Relaxed surfaces of CrAg2Ge8Te11 (P1)

Miller indices refer to the conventional cell with roughly a = 7.2 Å, b = 9.3 Å, c = 9.6 Å, alpha = 104.3°, beta = 82.9°, gamma = 75.2°. A slab's termination, or an adsorbate's site, needn't be the most stable one. Unless it was free, the lattice is the bulk crystal's, which may come from another functional.

A (011) slab with CO added as an adsorbate (Ag4CCr2Ge16OTe22, net moment 6.6 μB), relaxed in r2SCAN with the first 22 atoms held:
46
Lattice="7.2872 0 0 1.2886 14.9557 0 0 0 25.5473" pbc="T T F"
Te 4.707 3.953 5.982
Te 1.172 6.058 6.475
Te 4.624 7.869 7.008
Ge 5.813 1.731 7.156
Ge 2.392 3.784 7.447
Te 1.18 9.74 7.472
Ge 6.044 5.613 7.763
Te 4.722 11.866 7.902
Te 8.443 13.702 8.428
Cr 2.308 7.467 8.549
Te 3.656 0.94 8.717
Ge 5.98 9.544 8.711
Te 7.118 2.91 9.299
Ge 2.375 11.375 9.314
Te 3.398 5.071 9.684
Ge 6.078 13.474 9.74
Te 7.317 7.039 10.177
Ag 1.172 0.497 10.287
Te 3.438 8.942 10.643
Ge 4.792 2.453 10.74
Ge 1.123 4.662 11.258
Te 7.155 11.103 11.277
Ag 4.841 6.893 11.831
Te 3.559 13.014 11.882
Ge 1.107 8.69 12.095
Te 1.97 2 12.698
Ge 4.782 10.768 12.695
Te 5.533 0.436 13.111
Te 5.64 4.571 13.162
Ge 1.365 12.347 13.26
Te 1.937 5.792 14.153
Ge 3.396 3.578 14.272
Ge 7.107 2.172 14.44
Te 6.215 8.119 14.606
Ag 3.542 7.893 14.684
Ag 1.465 14.434 14.806
Te 2.222 10.306 14.995
Te 5.822 12.017 15.2
Ge 6.793 5.571 15.478
Cr 5.638 14.815 15.65
Ge 7.196 9.959 16.421
Te 4.089 2.478 16.46
Te 3.165 14.213 16.804
Ge 3.74 11.575 16.911
C 6.621 14.552 17.444
O 6.971 14.385 18.511

A (011) slab with CO added as an adsorbate (Ag4CCr2Ge16OTe22, net moment 5.5 μB), relaxed in r2SCAN with the first 22 atoms held:
46
Lattice="7.2872 0 0 1.2886 14.9557 0 0 0 25.5473" pbc="T T F"
Te 4.707 3.953 5.982
Te 1.172 6.058 6.475
Te 4.624 7.869 7.008
Ge 5.813 1.731 7.156
Ge 2.392 3.784 7.447
Te 1.18 9.74 7.472
Ge 6.044 5.613 7.763
Te 4.722 11.866 7.902
Te 8.443 13.702 8.428
Cr 2.308 7.467 8.549
Te 3.656 0.94 8.717
Ge 5.98 9.544 8.711
Te 7.118 2.91 9.299
Ge 2.375 11.375 9.314
Te 3.398 5.071 9.684
Ge 6.078 13.474 9.74
Te 7.317 7.039 10.177
Ag 1.172 0.497 10.287
Te 3.438 8.942 10.643
Ge 4.792 2.453 10.74
Ge 1.123 4.662 11.258
Te 7.155 11.103 11.277
Ag 4.871 6.755 11.787
Te 3.608 13.069 11.912
Ge 1.101 8.717 12.09
Te 6.131 0.351 12.332
Te 2.413 2.032 12.599
Ge 4.765 10.79 12.706
Ge 1.246 12.698 13.159
Te 5.717 4.351 13.387
Te 2 6.079 13.785
Ge 3.277 3.827 14.375
Ge 6.795 1.828 14.488
Te 6.099 8.046 14.467
Ag 3.451 8.146 14.858
Te 1.999 10.432 15.027
Ag 7.247 14.017 15.233
Cr 2.214 1.708 15.256
Te 5.614 11.849 15.265
Ge 7.07 5.695 15.393
Te 4.722 1.383 16.222
Te 2.445 14.415 16.345
Ge 6.995 9.795 16.388
Ge 3.406 11.933 16.852
C 1.818 2.618 16.963
O 1.605 3.142 17.95
